Relaxed point defects in Mg3HgTe4 (P-43m)

Each is one defect in a periodic cell, named by the atoms that it adds and removes. Nearby atoms may have rearranged, and its site needn't be the most stable one. Unless it was free, the lattice is the bulk crystal's, which may come from another functional.

One Te vacancy (Hg6Mg18Te23, charge -2), relaxed in r2SCAN+rVV10:
47
Lattice="6.459 -6.459 6.459 6.459 -6.459 -6.459 6.459 12.9179 0" pbc="T T T"
Hg 6.616 -5.211 -5.279
Te 8.149 1.599 -4.859
Te 11.346 4.929 -4.914
Mg 9.605 -6.011 -3.833
Mg 6.225 -3.313 -3.36
Mg 9.732 -0.085 -3.287
Mg 12.86 3.314 -3.282
Mg 9.684 6.407 -3.295
Mg 6.487 3.165 -3.245
Te 8.167 -7.888 -1.923
Te 8.092 -1.835 -1.815
Te 11.293 -4.93 -1.743
Te 14.592 -1.66 -1.677
Te 4.825 1.594 -1.664
Te 11.284 1.608 -1.667
Te 11.335 -11.322 -1.558
Te 8.094 4.785 -1.637
Te 11.168 8.087 -1.601
Te 1.479 -1.43 -1.445
Mg 9.652 -9.598 -0.217
Hg 6.511 -6.503 -0.097
Hg 12.984 -6.535 -0.116
Mg 9.728 -3.339 -0.076
Hg 6.429 -0.173 -0.135
Mg 16.231 -3.202 0.017
Mg 3.136 -3.127 -0.044
Hg 12.978 0.011 0.004
Mg 9.679 3.162 0.022
Hg 6.43 6.46 0.064
Mg 3.143 2.617 0.447
Te 11.157 -8.037 1.569
Te 8.084 -4.824 1.617
Te 4.831 -1.668 1.647
Te 11.29 -1.702 1.593
Te 8.112 1.47 1.624
Te 14.578 1.728 1.604
Te 4.813 4.69 1.582
Te 11.305 4.804 1.607
Te 8.11 8.12 1.669
Mg 6.495 3.163 3.196
Mg 9.766 6.51 3.239
Mg 9.589 -6.514 3.292
Mg 6.432 -3.268 3.285
Mg 9.678 -0.167 3.316
Mg 13.001 3.332 3.318
Te 11.285 1.617 4.764
Te 8.227 -1.929 4.998

One Te vacancy (Hg6Mg18Te23, charge -1, atomic moments summing to 0.3 μB), loosely relaxed in r2SCAN+rVV10:
47
Lattice="6.459 -6.459 6.459 6.459 -6.459 -6.459 6.459 12.9179 0" pbc="T T T"
Hg 6.927 -5.369 -5.403
Te 8.115 1.623 -4.859
Te 11.384 4.975 -4.927
Mg 9.607 -6.218 -3.635
Mg 6.276 -3.368 -3.406
Mg 9.693 -0.063 -3.282
Mg 12.843 3.289 -3.311
Mg 9.669 6.4 -3.314
Te 8.117 -7.945 -1.862
Te 8.072 -1.838 -1.826
Te 11.259 -4.895 -1.746
Te 14.583 -1.652 -1.664
Te 4.809 1.567 -1.654
Te 11.271 1.61 -1.679
Te 8.097 4.772 -1.651
Te 11.19 8.073 -1.651
Te 11.379 -11.334 -1.496
Te 1.476 -1.405 -1.413
Mg 9.649 -9.636 -0.185
Hg 12.951 -6.508 -0.082
Mg 9.695 -3.31 -0.059
Hg 6.47 -0.161 -0.118
Hg 12.933 6.439 -0.056
Mg 9.585 9.753 -0.076
Mg 16.23 -3.168 0.036
Hg 12.967 0.024 -0.002
Mg 9.691 3.174 0.018
Hg 6.463 6.444 0.015
Mg 3.166 2.823 0.259
Te 11.187 -8.075 1.569
Te 8.075 -4.823 1.629
Te 4.808 -1.679 1.614
Te 11.275 -1.684 1.591
Te 8.109 1.492 1.618
Te 14.552 1.736 1.627
Te 4.797 4.711 1.6
Te 11.29 4.814 1.629
Te 8.111 8.092 1.66
Mg 12.906 -3.276 3.217
Mg 6.498 3.179 3.197
Mg 9.583 -6.539 3.28
Mg 6.398 -3.277 3.284
Mg 9.696 -0.122 3.298
Mg 12.979 3.348 3.343
Mg 9.778 6.517 3.284
Te 11.281 1.627 4.804
Te 8.174 -1.855 4.948

One Mg vacancy (Hg6Mg17Te24, charge -2), relaxed in r2SCAN+rVV10:
47
Lattice="6.459 -6.459 6.459 6.459 -6.459 -6.459 6.459 12.9179 0" pbc="T T T"
Te 11.251 -1.649 -4.813
Te 8.076 1.604 -4.839
Te 11.303 4.857 -4.837
Te 8.001 -4.657 -4.662
Mg 9.632 -6.403 -3.317
Mg 12.897 -3.251 -3.227
Mg 9.615 -0.047 -3.166
Mg 6.451 3.189 -3.227
Mg 12.926 3.265 -3.231
Mg 9.77 6.513 -3.166
Te 4.914 -4.663 -1.789
Te 8.017 -1.797 -1.796
Te 8.114 4.814 -1.655
Te 11.297 -11.281 -1.612
Te 8.11 -8.077 -1.634
Te 11.26 -4.832 -1.635
Te 14.562 -1.65 -1.641
Te 1.664 -1.633 -1.638
Te 4.814 1.61 -1.625
Te 11.274 1.639 -1.647
Hg 6.349 -6.327 -0.135
Mg 3.305 -3.281 -0.055
Mg 9.619 -3.18 -0.056
Hg 6.578 -0.15 -0.132
Mg 9.756 -9.596 0.036
Mg 16.151 -3.23 0.045
Hg 12.928 0.02 0.027
Mg 3.167 3.138 0.036
Mg 9.691 3.229 0.027
Hg 6.462 6.427 0.023
Hg 12.72 -6.589 0.079
Hg 0.21 0.12 0.079
Te 8.097 -4.829 1.626
Te 4.82 -1.626 1.63
Te 11.266 -1.648 1.64
Te 8.078 1.618 1.627
Te 14.588 1.651 1.642
Te 11.302 4.839 1.631
Te 8.113 8.104 1.638
Te 11.374 -8.256 1.798
Mg 9.745 -6.506 3.143
Mg 6.46 -3.229 3.223
Mg 9.668 -0.009 3.243
Mg 12.941 3.249 3.233
Mg 9.715 6.472 3.246
Te 8.089 -1.638 4.842
Te 11.283 1.643 4.823

One interstitial Te atom (Hg6Mg18Te25, charge -2), loosely relaxed in r2SCAN+rVV10:
49
Lattice="6.459 -6.459 6.459 6.459 -6.459 -6.459 6.459 12.9179 0" pbc="T T T"
Te 7.735 -5.169 -5.124
Te 11.185 4.665 -4.901
Te 8.216 1.522 -4.61
Mg 9.84 6.507 -3.316
Mg 6.771 -3.258 -3.161
Te 9.694 -3.235 -3.241
Mg 12.611 -3.198 -3.154
Mg 6.447 3.201 -3.221
Mg 12.914 3.23 -3.242
Mg 9.615 -6.161 -3.133
Mg 9.764 -0.301 -3.136
Te 8.22 4.845 -1.805
Te 8.096 -8.056 -1.641
Te 4.908 -4.766 -1.647
Te 14.473 -1.691 -1.642
Te 11.28 1.594 -1.638
Te 4.713 1.77 -1.567
Te 11.593 -5.145 -1.241
Te 7.792 -1.313 -1.249
Hg 6.7 6.724 -0.309
Mg 9.691 -3.23 -0.232
Mg 9.751 -9.656 -0.042
Hg 6.476 -6.431 0.027
Mg 16.022 -3.386 -0.028
Mg 3.356 -3.073 -0.034
Hg 12.905 -0.031 0.03
Mg 9.624 3.195 -0.041
Hg 13.154 -6.759 0.318
Hg 6.232 0.287 0.31
Mg 3.226 3.237 0.321
Te 5.184 5.173 1.339
Te 8.141 -4.768 1.613
Te 11.236 -1.69 1.614
Te 14.618 1.626 1.571
Te 11.214 4.839 1.567
Te 8.188 8.262 1.556
Te 11.314 -8.276 1.822
Te 4.701 -1.523 1.843
Te 8.058 1.815 1.82
Mg 12.914 3.232 3.054
Mg 9.533 6.417 3.14
Mg 9.75 -6.409 3.214
Mg 6.465 -3.203 3.235
Mg 9.631 -0.042 3.213
Te 11.248 1.725 4.647
Te 14.592 4.736 4.639
Te 11.158 8.068 4.658
Te 8.205 -1.766 4.881
Hg 12.685 6.188 6.15

One interstitial Te atom (Hg6Mg18Te25, charge -1, atomic moments summing to 0.6 μB), loosely relaxed in r2SCAN+rVV10:
49
Lattice="6.459 -6.459 6.459 6.459 -6.459 -6.459 6.459 12.9179 0" pbc="T T T"
Te 7.772 -5.181 -5.148
Te 11.27 4.713 -4.915
Te 8.181 1.561 -4.689
Mg 12.922 3.207 -3.254
Mg 9.845 6.489 -3.328
Mg 9.542 -6.214 -3.16
Mg 6.521 -3.24 -3.183
Te 9.249 -3.068 -3.156
Mg 6.456 3.207 -3.231
Mg 12.709 -3.15 -3.139
Mg 9.681 -0.184 -3.119
Te 8.249 4.802 -1.81
Te 8.108 -8.104 -1.643
Te 4.892 -4.834 -1.603
Te 14.554 -1.684 -1.631
Te 11.306 1.581 -1.643
Te 4.735 1.768 -1.563
Te 11.474 -5.001 -1.398
Te 7.745 -1.224 -1.158
Hg 6.723 6.534 -0.207
Mg 9.621 -3.165 -0.141
Mg 9.689 3.199 -0.053
Mg 9.764 -9.687 -0.039
Hg 6.524 -6.494 0.048
Mg 16.111 -3.358 -0.018
Mg 3.344 -3.138 -0.011
Hg 12.951 -0.047 0.01
Hg 13.13 -6.602 0.108
Mg 3.153 3.237 0.259
Hg 6.17 0.444 0.48
Te 5.087 5.047 1.433
Te 8.14 -4.786 1.626
Te 11.268 -1.68 1.608
Te 14.63 1.606 1.568
Te 11.252 4.81 1.6
Te 8.179 8.193 1.577
Te 11.334 -8.157 1.684
Te 4.704 -1.539 1.826
Te 8.148 1.843 1.847
Mg 12.908 3.155 3.078
Mg 9.78 -6.41 3.204
Mg 6.465 -3.216 3.223
Mg 9.705 -0.038 3.229
Mg 9.607 6.426 3.164
Te 14.68 4.652 4.576
Te 11.32 1.641 4.743
Te 11.231 8.052 4.7
Te 8.193 -1.738 4.83
Hg 12.818 6.098 6.047

One interstitial Hg atom (Hg7Mg18Te24, charge +2), relaxed in r2SCAN+rVV10:
49
Lattice="6.459 -6.459 6.459 6.459 -6.459 -6.459 6.459 12.9179 0" pbc="T T T"
Te 8.038 -4.912 -4.914
Te 8.117 1.651 -4.811
Te 11.283 4.791 -4.802
Hg 9.724 -3.26 -3.267
Mg 9.702 6.464 -3.256
Mg 9.691 -6.528 -3.23
Mg 6.404 -3.273 -3.23
Mg 9.725 0.044 -3.229
Mg 12.931 3.215 -3.226
Te 1.701 -1.699 -1.683
Te 4.833 1.626 -1.686
Te 8.155 4.747 -1.693
Te 11.379 -4.915 -1.586
Te 8.034 -1.584 -1.6
Te 14.593 -1.648 -1.639
Te 11.31 1.627 -1.64
Te 14.565 4.796 -1.649
Te 11.28 8.062 -1.635
Hg 6.769 6.709 -0.324
Mg 3.26 3.208 -0.057
Mg 3.262 -3.262 0.003
Mg 9.702 -3.246 0.03
Mg 16.155 -3.23 0.005
Hg 12.957 -0.01 -0.028
Mg 9.755 3.227 -0.004
Mg 16.114 3.2 -0.005
Hg 12.919 6.414 -0.027
Hg 13.169 -6.741 0.236
Hg 6.284 0.202 0.215
Te 4.919 4.883 1.549
Te 11.238 -8.138 1.647
Te 8.101 -4.846 1.6
Te 4.836 -1.684 1.65
Te 11.299 -1.64 1.6
Te 8.171 1.647 1.647
Te 14.561 1.611 1.633
Te 11.301 4.819 1.638
Te 8.125 8.101 1.656
Mg 9.673 -6.447 3.201
Mg 6.501 -3.275 3.201
Mg 12.9 -3.219 3.194
Mg 9.738 -0.032 3.204
Mg 6.539 3.23 3.232
Mg 12.929 3.211 3.183
Mg 9.7 6.427 3.208
Te 4.798 -4.788 4.776
Te 8.138 -1.673 4.767
Te 11.257 1.657 4.791
Hg 12.66 6.167 6.135

Te in place of one Mg atom (Hg6Mg17Te25, charge +2), relaxed in r2SCAN+rVV10:
48
Lattice="6.459 -6.459 6.459 6.459 -6.459 -6.459 6.459 12.9179 0" pbc="T T T"
Te 8.12 -4.971 -4.966
Te 11.299 -1.632 -4.815
Te 8.099 1.676 -4.775
Te 11.282 4.783 -4.776
Mg 9.736 0.026 -3.279
Mg 9.639 6.426 -3.279
Mg 9.714 -6.495 -3.174
Te 6.449 -3.232 -3.238
Mg 12.928 3.166 -3.227
Te 11.273 -4.792 -1.672
Te 14.594 -1.649 -1.634
Te 11.28 1.617 -1.628
Te 4.795 1.682 -1.642
Te 8.104 4.822 -1.634
Te 14.586 4.765 -1.646
Te 8.114 -1.502 -1.499
Te 11.258 7.947 -1.493
Hg 13.126 -6.283 -0.165
Mg 9.73 -3.272 0.035
Mg 16.155 -3.234 0.015
Hg 12.947 -0.026 -0.039
Mg 16.125 3.148 0
Mg 9.691 3.221 -0.028
Mg 3.257 3.307 -0.001
Hg 6.455 6.468 -0.038
Mg 9.646 9.724 0.033
Hg 13.061 6.256 0.15
Hg 6.327 0.188 0.15
Te 11.265 -7.946 1.486
Te 8.108 -4.826 1.645
Te 4.807 -1.637 1.642
Te 11.277 -1.623 1.61
Te 14.54 1.63 1.644
Te 8.101 8.082 1.612
Te 8.135 1.663 1.667
Te 11.241 4.793 1.662
Mg 6.455 -3.233 3.215
Mg 12.899 -3.174 3.23
Mg 9.717 -0.007 3.218
Mg 12.886 3.189 3.226
Mg 6.488 3.265 3.229
Mg 9.667 6.467 3.221
Mg 9.667 -6.426 3.282
Te 4.815 -4.813 4.791
Te 8.114 -1.656 4.779
Te 11.257 1.634 4.83
Te 14.571 4.782 4.779
Hg 12.74 6.277 6.304

Te in place of one Mg atom (Hg6Mg17Te25, charge +3, atomic moments summing to 0.6 μB), relaxed in r2SCAN+rVV10:
48
Lattice="6.459 -6.459 6.459 6.459 -6.459 -6.459 6.459 12.9179 0" pbc="T T T"
Te 8.065 -4.943 -4.934
Te 11.313 -1.643 -4.803
Te 8.091 1.688 -4.759
Te 11.29 4.775 -4.76
Mg 9.75 0.032 -3.307
Mg 9.628 6.423 -3.303
Te 6.449 -3.233 -3.228
Mg 12.938 3.141 -3.229
Mg 9.713 -6.507 -3.149
Te 11.284 -4.813 -1.663
Te 14.602 -1.656 -1.634
Te 11.281 1.596 -1.631
Te 4.79 1.698 -1.63
Te 14.592 4.746 -1.634
Te 8.101 4.846 -1.637
Te 8.071 -1.525 -1.522
Te 11.302 7.967 -1.506
Hg 13.189 -6.262 -0.182
Mg 9.69 3.223 -0.063
Mg 9.745 -3.295 0.038
Mg 16.154 -3.233 0.024
Hg 12.966 -0.03 -0.045
Mg 16.123 3.116 0.007
Mg 3.261 3.337 0.004
Hg 6.433 6.473 -0.044
Mg 9.628 9.743 0.039
Hg 6.298 0.209 0.171
Hg 13.094 6.234 0.17
Te 11.322 -7.972 1.517
Te 8.118 -4.834 1.648
Te 4.798 -1.631 1.641
Te 11.268 -1.611 1.586
Te 8.153 1.655 1.643
Te 11.223 4.803 1.637
Te 8.107 8.067 1.594
Te 14.525 1.642 1.659
Mg 6.456 -3.231 3.213
Mg 12.887 -3.148 3.227
Mg 9.727 -0.003 3.217
Mg 6.508 3.248 3.23
Mg 12.866 3.207 3.226
Mg 9.659 6.465 3.221
Mg 9.667 -6.417 3.309
Te 4.813 -4.81 4.78
Te 8.12 -1.658 4.767
Te 11.249 1.645 4.83
Te 14.56 4.801 4.787
Hg 12.677 6.252 6.283

Te in place of one Mg atom (Hg6Mg17Te25, charge +1, atomic moments summing to 0.6 μB), loosely relaxed in r2SCAN+rVV10:
48
Lattice="6.459 -6.459 6.459 6.459 -6.459 -6.459 6.459 12.9179 0" pbc="T T T"
Te 8.262 -4.985 -5.014
Te 11.291 -1.578 -4.799
Te 8.13 1.697 -4.768
Te 11.302 4.844 -4.797
Te 6.067 -3.59 -3.599
Mg 9.739 -6.488 -3.15
Mg 9.669 -0.007 -3.199
Mg 12.887 3.191 -3.228
Mg 9.654 6.429 -3.217
Te 14.549 4.786 -1.659
Te 11.296 -11.284 -1.623
Te 11.254 -4.743 -1.648
Te 8.045 -1.651 -1.64
Te 14.578 -1.654 -1.635
Te 11.267 1.625 -1.617
Te 4.834 1.66 -1.601
Te 8.086 4.794 -1.632
Te 11.187 7.896 -1.374
Hg 13.113 -6.234 -0.154
Mg 9.668 -3.187 0.02
Mg 16.173 -3.202 0.024
Hg 6.511 0.031 0.018
Hg 12.941 -0.016 -0.022
Mg 9.688 3.226 0.001
Mg 16.126 3.202 -0.016
Mg 3.302 3.345 -0.025
Hg 6.491 6.475 -0.017
Mg 3.205 -3.173 0.092
Hg 6.62 -6.612 0.182
Te 11.206 -7.845 1.413
Te 11.275 -1.61 1.634
Te 14.577 1.624 1.642
Te 8.123 -4.79 1.685
Te 4.841 -1.602 1.66
Te 8.109 1.665 1.663
Te 11.26 4.787 1.684
Te 8.103 8.095 1.664
Mg 6.437 -3.221 3.241
Mg 12.88 -3.206 3.233
Mg 9.708 0.027 3.225
Mg 12.904 3.164 3.219
Mg 6.458 3.271 3.213
Mg 9.691 -6.406 3.299
Mg 9.689 6.464 3.251
Te 8.108 -1.625 4.791
Te 11.273 1.641 4.85
Te 14.607 4.739 4.752
Hg 12.894 6.314 6.326

Mg in place of one Te atom (Hg6Mg19Te23, charge +4), relaxed in r2SCAN+rVV10:
48
Lattice="6.459 -6.459 6.459 6.459 -6.459 -6.459 6.459 12.9179 0" pbc="T T T"
Te 11.299 -1.612 -4.835
Te 11.251 4.792 -4.816
Mg 9.681 0.176 -3.254
Mg 12.89 3.199 -3.28
Mg 9.629 6.434 -3.297
Mg 9.809 -3.12 -3.14
Mg 10.138 -6.991 -2.755
Mg 5.909 -2.825 -2.779
Te 4.814 1.523 -1.73
Te 17.678 1.689 -1.674
Te 8.092 4.732 -1.719
Te 8.114 11.192 -1.676
Te 11.341 -4.792 -1.638
Te 8.1 -1.611 -1.648
Te 14.569 -1.614 -1.627
Te 11.312 1.632 -1.649
Te 14.46 4.772 -1.629
Te 11.202 7.983 -1.609
Mg 3.677 3.687 -0.57
Hg 6.758 6.727 -0.38
Mg 9.763 3.276 -0.085
Mg 16.147 -3.209 -0.038
Hg 12.879 -0.05 -0.025
Mg 15.964 3.092 -0.007
Hg 12.837 6.374 0.047
Mg 9.594 9.57 0.01
Mg 9.663 -3.258 0.128
Hg 13.17 -6.751 0.341
Hg 6.215 0.293 0.33
Te 11.131 -8.143 1.556
Te 8.047 -4.883 1.576
Te 14.545 -4.766 1.594
Te 4.817 -1.741 1.564
Te 11.247 -1.65 1.649
Te 8.194 1.682 1.566
Te 14.457 1.558 1.652
Te 11.236 4.789 1.671
Te 8.047 8.042 1.663
Mg 9.561 -6.483 3.167
Mg 6.463 -3.343 3.159
Mg 12.874 -3.258 3.173
Mg 9.66 -0.003 3.168
Mg 6.653 3.245 3.188
Mg 12.868 3.176 3.194
Mg 9.67 6.442 3.211
Te 7.989 -1.617 4.718
Te 11.196 1.62 4.788
Hg 12.509 6.059 6.016

Mg in place of one Te atom (Hg6Mg19Te23, charge -2, atomic moments summing to 0.6 μB), relaxed in r2SCAN+rVV10:
48
Lattice="6.459 -6.459 6.459 6.459 -6.459 -6.459 6.459 12.9179 0" pbc="T T T"
Hg 7.577 -5.19 -5.156
Te 11.441 4.97 -4.942
Te 8.207 1.726 -4.82
Mg 9.272 -3.603 -3.622
Mg 9.414 -6.627 -3.47
Mg 6.203 -3.43 -3.406
Mg 9.66 -0.054 -3.283
Mg 12.785 3.249 -3.293
Mg 9.704 6.3 -3.304
Te 11.164 -4.953 -1.788
Te 4.805 1.553 -1.772
Te 7.961 -1.724 -1.735
Te 14.545 -1.682 -1.693
Te 11.246 1.554 -1.656
Te 8.033 4.783 -1.664
Te 14.487 4.717 -1.63
Te 11.147 8.015 -1.613
Mg 2.968 2.951 -0.187
Mg 9.63 -3.304 -0.061
Mg 16.194 3.115 -0.108
Mg 9.679 3.235 -0.065
Mg 9.566 9.736 -0.1
Hg 12.965 -6.367 0.019
Mg 16.294 -3.128 0.005
Hg 12.989 0.007 -0.014
Hg 12.903 6.43 -0.023
Hg 6.4 0.059 0.051
Hg 6.506 6.544 0.14
Te 11.251 -1.691 1.539
Te 4.694 4.679 1.49
Te 11.19 -8.103 1.554
Te 8.065 -4.835 1.631
Te 4.8 -1.702 1.574
Te 8.131 1.643 1.63
Te 14.568 1.618 1.649
Te 11.251 4.773 1.634
Te 8.191 8.17 1.771
Mg 9.569 -6.616 3.226
Mg 12.9 -3.248 3.179
Mg 9.715 -0.046 3.206
Mg 6.413 3.202 3.182
Mg 6.332 -3.313 3.251
Mg 12.972 3.267 3.272
Mg 9.799 6.505 3.315
Te 8.048 -1.659 4.702
Te 11.268 1.628 4.763
Te 14.396 4.926 4.923
Te 4.983 -4.964 4.964

Mg in place of one Te atom (Hg6Mg19Te23, charge +3, atomic moments summing to 0.2 μB), relaxed in r2SCAN+rVV10:
48
Lattice="6.459 -6.459 6.459 6.459 -6.459 -6.459 6.459 12.9179 0" pbc="T T T"
Te 11.312 -1.609 -4.835
Te 8.072 1.689 -4.795
Te 11.234 4.786 -4.797
Mg 9.606 -3.325 -3.352
Mg 12.9 3.204 -3.257
Mg 9.621 6.448 -3.273
Mg 9.706 0.106 -3.245
Mg 9.899 -6.713 -3.034
Mg 6.162 -3.015 -3.01
Te 4.787 1.559 -1.686
Te 17.681 1.679 -1.675
Te 8.103 4.751 -1.672
Te 14.487 4.816 -1.657
Te 11.328 -4.804 -1.635
Te 8.113 -1.615 -1.643
Te 14.579 -1.629 -1.636
Te 11.298 1.641 -1.642
Te 11.244 8.015 -1.648
Hg 6.688 6.673 -0.272
Mg 3.386 3.374 -0.205
Mg 16.116 -3.235 -0.003
Hg 12.915 -0.022 -0.038
Mg 9.741 3.246 -0.028
Mg 16.022 3.17 -0.023
Hg 12.874 6.418 0.036
Mg 9.657 9.611 -0.016
Mg 9.688 -3.24 0.079
Hg 13.115 -6.631 0.228
Hg 6.325 0.227 0.221
Te 11.184 -8.121 1.569
Te 8.071 -4.842 1.601
Te 4.826 -1.697 1.575
Te 11.277 -1.636 1.623
Te 14.499 1.601 1.629
Te 8.189 1.65 1.642
Te 11.263 4.808 1.656
Te 8.085 8.09 1.652
Mg 9.603 -6.479 3.176
Mg 6.453 -3.293 3.18
Mg 12.849 -3.219 3.231
Mg 9.698 -0.052 3.225
Mg 6.581 3.249 3.209
Mg 12.879 3.181 3.196
Mg 9.67 6.444 3.201
Te 8.036 -1.664 4.78
Te 11.212 1.636 4.808
Te 14.573 4.75 4.782
Hg 12.506 6.057 6.044

Mg in place of one Te atom (Hg6Mg19Te23, charge -1, atomic moments summing to 0.3 μB), loosely relaxed in r2SCAN+rVV10:
48
Lattice="6.459 -6.459 6.459 6.459 -6.459 -6.459 6.459 12.9179 0" pbc="T T T"
Hg 7.147 -5.693 -4.893
Te 11.331 4.868 -4.922
Mg 9.291 -3.616 -3.756
Mg 9.518 -6.704 -3.57
Mg 6.154 -3.383 -3.514
Mg 9.635 -0.015 -3.295
Mg 12.782 3.222 -3.291
Mg 9.669 6.322 -3.312
Te 11.136 -4.953 -1.85
Te 7.958 -1.786 -1.836
Te 14.54 -1.649 -1.687
Te 4.825 1.545 -1.73
Te 14.483 4.768 -1.692
Te 11.178 8.025 -1.669
Te 11.223 1.572 -1.649
Te 8.033 4.793 -1.648
Te 11.477 -11.428 -1.394
Te 7.926 11.444 -1.437
Mg 9.624 -3.304 -0.095
Mg 16.124 3.118 -0.149
Mg 3.273 3.198 -0.149
Mg 9.612 9.733 -0.131
Hg 12.891 -6.444 0.037
Mg 16.218 -3.185 -0.043
Hg 6.468 0.015 0.041
Hg 12.959 0.014 0.005
Mg 9.701 3.262 -0.03
Hg 12.911 6.457 -0.02
Hg 6.623 6.654 0.058
Te 11.075 -8.066 1.53
Te 11.228 -1.697 1.534
Te 4.85 4.864 1.516
Te 8.08 -4.827 1.626
Te 14.572 -4.766 1.584
Te 4.899 -1.785 1.551
Te 8.148 1.637 1.635
Te 14.544 1.65 1.662
Te 11.28 4.823 1.651
Te 8.241 8.189 1.768
Mg 12.881 -3.237 3.181
Mg 9.712 -0.058 3.217
Mg 6.444 3.22 3.175
Mg 9.526 -6.574 3.28
Mg 6.372 -3.369 3.307
Mg 12.991 3.328 3.306
Mg 9.837 6.523 3.361
Te 8.051 -1.668 4.781
Te 11.3 1.622 4.764

Mg in place of one Te atom (Hg6Mg19Te23, charge -3, atomic moments summing to 0.3 μB), loosely relaxed in r2SCAN+rVV10:
48
Lattice="6.459 -6.459 6.459 6.459 -6.459 -6.459 6.459 12.9179 0" pbc="T T T"
Hg 7.557 -5.562 -5.036
Te 11.447 5.003 -4.912
Te 8.255 1.8 -4.737
Mg 9.204 -3.734 -3.782
Mg 6.173 -3.508 -3.646
Mg 9.495 -6.842 -3.537
Mg 9.638 -0.104 -3.287
Mg 12.759 3.238 -3.267
Mg 9.687 6.306 -3.271
Mg 12.815 -3.203 -3.246
Te 11.07 -4.981 -1.896
Te 7.895 -1.86 -1.923
Te 14.527 -1.643 -1.653
Te 4.805 1.551 -1.716
Te 8.024 4.778 -1.654
Te 11.152 8.059 -1.662
Te 11.199 1.548 -1.634
Te 14.463 4.688 -1.604
Te 7.946 11.421 -1.484
Te 11.456 -11.412 -1.435
Mg 9.561 -3.323 -0.154
Mg 2.9 2.948 -0.24
Mg 3.163 -3.146 -0.065
Mg 16.161 3.111 -0.069
Hg 6.456 -6.409 -0.046
Hg 12.927 -6.198 0.011
Mg 16.289 -3.105 0.027
Hg 12.948 0.017 0.026
Hg 6.808 0.053 -0.049
Mg 9.693 3.278 -0.01
Hg 6.521 6.534 0.154
Te 11.13 -8.064 1.528
Te 4.953 -1.73 1.503
Te 11.186 -1.704 1.505
Te 4.689 4.692 1.462
Te 8.085 -4.831 1.646
Te 14.546 1.62 1.7
Te 11.285 4.851 1.655
Te 8.206 1.796 1.786
Te 8.191 8.193 1.778
Mg 12.828 -3.254 3.195
Mg 9.715 -0.034 3.231
Mg 9.6 -6.593 3.268
Mg 6.335 -3.316 3.263
Mg 12.977 3.318 3.305
Mg 9.795 6.542 3.355
Te 8.011 -1.619 4.708
Te 11.295 1.651 4.799

Hg in place of one Te atom (Hg7Mg18Te23, charge +2), loosely relaxed in r2SCAN+rVV10:
48
Lattice="6.459 -6.459 6.459 6.459 -6.459 -6.459 6.459 12.9179 0" pbc="T T T"
Te 11.298 -1.629 -4.757
Te 8.104 1.646 -4.795
Te 11.24 4.791 -4.756
Hg 7.307 -5.594 -4.159
Mg 9.683 0.023 -3.224
Mg 12.912 3.15 -3.223
Mg 9.586 6.461 -3.223
Mg 9.916 -6.679 -2.985
Mg 6.217 -3.018 -2.997
Te 1.689 -1.67 -1.66
Te 11.252 -11.215 -1.647
Te 11.28 -4.767 -1.636
Te 8.139 -1.663 -1.645
Te 14.571 -1.635 -1.621
Te 4.849 1.561 -1.642
Te 11.265 1.627 -1.624
Te 8.08 4.787 -1.628
Te 14.504 4.785 -1.614
Te 11.225 8.039 -1.603
Mg 3.605 3.595 -0.353
Hg 12.941 -6.374 0.023
Mg 16.119 -3.257 -0.007
Mg 9.7 -3.219 0.04
Hg 6.575 0.02 0.03
Hg 12.882 -0.045 -0.013
Mg 9.714 3.25 -0.002
Hg 6.472 6.45 -0.015
Mg 16.094 3.201 0.056
Hg 12.895 6.436 0.084
Mg 9.665 9.66 0.051
Te 11.271 -8.082 1.589
Te 8.092 -4.816 1.625
Te 4.836 -1.626 1.593
Te 14.507 1.613 1.63
Te 8.134 1.669 1.644
Te 8.085 8.079 1.639
Te 11.265 -1.64 1.675
Te 11.267 4.815 1.688
Mg 9.674 -6.439 3.186
Mg 6.475 -3.229 3.189
Mg 12.91 -3.244 3.225
Mg 9.686 0.026 3.227
Mg 6.51 3.231 3.235
Mg 12.904 3.19 3.234
Mg 9.664 6.466 3.234
Te 8.043 -1.605 4.807
Te 11.275 1.631 4.847
Hg 12.56 6.101 6.088

Hg in place of one Te atom (Hg7Mg18Te23, charge -2), relaxed in r2SCAN+rVV10:
48
Lattice="6.459 -6.459 6.459 6.459 -6.459 -6.459 6.459 12.9179 0" pbc="T T T"
Hg 7.117 -6.422 -5.388
Te 11.157 4.713 -4.831
Hg 8.143 -3.83 -4.548
Mg 9.542 -6.213 -3.937
Mg 9.595 -0.091 -3.29
Mg 9.641 6.408 -3.3
Mg 12.882 -3.21 -3.21
Mg 6.006 -3.038 -3.225
Mg 12.81 3.241 -3.208
Te 8.153 -7.998 -1.886
Te 11.142 -4.909 -1.873
Te 7.983 -1.689 -1.66
Te 14.584 -1.644 -1.67
Te 4.981 1.476 -1.746
Te 11.196 1.559 -1.643
Te 8.068 4.789 -1.647
Te 11.165 8.032 -1.618
Te 11.456 -11.432 -1.384
Hg 12.829 -6.51 -0.177
Mg 16.108 3.213 -0.216
Hg 6.57 -6.522 -0.107
Mg 9.649 -3.323 -0.118
Mg 16.157 -3.309 -0.066
Mg 3.183 -3.178 -0.052
Hg 12.903 -0.039 -0.012
Mg 9.681 3.217 0.014
Mg 3.607 2.968 0.086
Hg 6.607 6.58 0.074
Hg 6.584 -0.05 0.15
Te 10.985 -7.965 1.499
Te 14.523 -4.902 1.517
Te 8.016 -4.768 1.619
Te 11.237 -1.735 1.576
Te 14.539 1.655 1.558
Te 11.293 4.846 1.6
Te 4.924 4.896 1.602
Te 4.86 -1.719 1.655
Te 8.166 1.649 1.768
Te 8.194 8.184 1.766
Mg 12.964 -3.278 3.146
Mg 12.951 3.256 3.2
Mg 9.519 -6.443 3.259
Mg 9.687 -0.154 3.307
Mg 9.84 6.53 3.335
Mg 6.391 -3.312 3.379
Te 11.33 1.585 4.755
Te 14.452 4.852 4.86
Te 8.196 -1.854 4.96
